Relaxed structures: In0.4375Al0.5625As/Al0.75Ga0.25As on In0.125Al0.875As(001)

Each layer is strained to the substrate's lattice, and an alloy is one quasirandom cell.

Bulk In0.4375Al0.5625As, strained in its (001) plane (9 Al, 16 As and 7 In atoms), relaxed in r2SCAN+rVV10:
32
Lattice="8.0865 0 0 0 8.0865 0 0 0 11.9393" pbc="T T T"
Al 4.075 4.072 0.798
In 8.049 4.08 0.803
In 8.052 8.049 0.801
Al 4.077 8.052 0.805
As 2.125 4.154 2.243
As 2.117 7.978 2.264
As 5.951 4.043 2.355
As 5.966 8.085 2.375
In 2.071 2.035 3.758
Al 6.019 2.034 3.761
Al 2.067 6.052 3.754
Al 6.021 6.051 3.757
As 0 5.968 5.089
As 7.981 2.118 5.199
As 4.045 6.065 5.22
As 4.158 2.019 5.331
Al 4.071 4.074 6.666
Al 8.051 4.078 6.656
Al 4.076 8.054 6.666
In 8.049 8.053 6.664
As 2.026 4.046 8
As 2.129 0.002 8.094
As 6.05 4.155 8.115
As 5.949 7.98 8.209
In 2.087 2.048 9.674
In 6.007 2.046 9.672
In 2.082 6.042 9.676
Al 6.013 6.045 9.675
As 7.985 6.063 11.075
As 0.004 2.023 11.19
As 4.159 6.052 11.284
As 4.048 2.027 11.4

A superlattice of the two layers (33 Al, 48 As, 5 Ga and 10 In atoms), relaxed in r2SCAN:
96
Lattice="8.0865 0 0 0 8.0865 0 0 0 34.7356" pbc="T T T"
Al 4.059 4.057 0.778
In 8.062 4.057 0.813
Al 4.06 8.072 0.819
In 8.063 8.073 0.818
As 5.941 4.04 2.337
As 2.133 4.134 2.257
As 2.117 7.998 2.293
As 5.962 0.004 2.372
Al 6.018 6.049 3.749
In 2.073 2.038 3.798
Al 6.015 2.039 3.762
Al 2.069 6.049 3.754
As 8.083 5.967 5.088
As 7.97 2.119 5.213
As 4.047 6.064 5.223
As 4.168 2.02 5.351
Al 4.072 4.077 6.677
Al 8.048 4.081 6.665
In 8.045 8.05 6.677
Al 4.077 8.05 6.678
As 2.025 4.048 8.009
As 2.129 0.001 8.108
As 6.049 4.158 8.127
As 5.945 7.978 8.227
In 6.007 2.049 9.687
In 2.091 2.052 9.691
In 2.086 6.04 9.695
Al 6.013 6.042 9.691
As 7.983 6.058 11.086
As 0.005 2.025 11.206
As 4.164 6.043 11.307
As 4.051 2.037 11.427
Al 4.08 4.075 12.787
In 8.044 4.081 12.761
Al 4.08 8.05 12.755
In 8.045 8.044 12.751
As 2.111 4.163 14.216
As 2.117 7.962 14.2
As 5.968 4.045 14.346
As 5.961 8.082 14.331
In 2.051 2.017 15.685
Al 6.033 2.019 15.733
Al 2.052 6.066 15.727
Al 6.035 6.066 15.739
As 0.003 6.068 17.111
As 7.999 2.017 17.185
As 4.041 6.069 17.178
As 4.128 2.015 17.251
Ga 4.055 4.058 18.602
Al 8.073 4.059 18.552
Al 4.055 8.069 18.61
Al 8.073 8.07 18.561
As 2.007 4.045 19.973
As 6.079 4.06 20.002
As 2.009 8.084 19.974
As 6.076 8.069 20.003
Al 2.015 2.021 21.379
Al 6.072 2.021 21.386
Al 2.014 6.064 21.386
Al 6.072 6.064 21.416
As 0.002 2.022 22.792
As 4.042 2.022 22.78
As 0.007 6.064 22.807
As 4.037 6.064 22.793
Al 0.004 0.004 24.199
Ga 4.042 0.003 24.201
Al 0.004 4.039 24.199
Ga 4.042 4.04 24.201
As 2.019 0.001 25.61
As 2.017 4.043 25.607
As 6.071 4.045 25.603
As 6.07 8.085 25.605
Al 2.019 2.025 27.005
Ga 6.067 2.024 27.011
Al 2.019 6.063 27.01
Al 6.067 6.063 27.013
As 0.006 2.023 28.427
As 4.039 2.02 28.399
As 0.001 6.064 28.428
As 4.042 6.067 28.401
Al 0.002 0.003 29.835
Al 4.044 0.002 29.799
Al 0.002 4.042 29.839
Ga 4.043 4.041 29.801
As 2.045 0.004 31.225
As 6.044 0.009 31.213
As 2.044 4.041 31.235
As 6.045 4.036 31.224
Al 2.063 2.018 32.642
Al 6.026 2.018 32.635
Al 2.064 6.07 32.633
Al 6.028 6.07 32.603
As 8.085 2.021 33.945
As 8.074 6.066 33.915
As 4.047 2.012 34.123
As 4.064 6.075 34.093
